Relaxed crystal structures

BaTa2O3(AsO4)2 (R32), relaxed in PBEsol:
{"group": "R32", "cell": {"a": 5.266, "c": 29.207}, "sites": [["Ba", "3a", 0, 0, 0], ["Ta", "6c", 0, 0, 0.1317], ["As", "6c", 0, 0, 0.4003], ["O", "6c", 0, 0, 0.3434], ["O", "9e", 0.4013, 0, 0.5], ["O", "18f", 0.0081, 0.5856, 0.7524]]}

BaTa2O3(AsO4)2 (Cm), relaxed in r2SCAN:
{"group": "Cm", "cell": {"a": 9.237, "b": 5.457, "c": 10.262, "beta": 106.43}, "sites": [["Ba", "2a", 0.98, 0, 0], ["Ta", "2a", 0.1316, 0, 0.3959], ["Ta", "2a", 0.8618, 0, 0.6006], ["As", "2a", 0.3959, 0, 0.2067], ["As", "2a", 0.5754, 0, 0.7856], ["O", "2a", 0.3835, 0, 0.0428], ["O", "2a", 0.676, 0, 0.9469], ["O", "2a", 0.0369, 0, 0.5369], ["O", "4b", 0.2714, 0.2479, 0.4787], ["O", "2a", 0.2209, 0, 0.2287], ["O", "4b", 0.9868, 0.2455, 0.2807], ["O", "2a", 0.6872, 0, 0.6809], ["O", "4b", 0.9625, 0.2481, 0.7539]]}
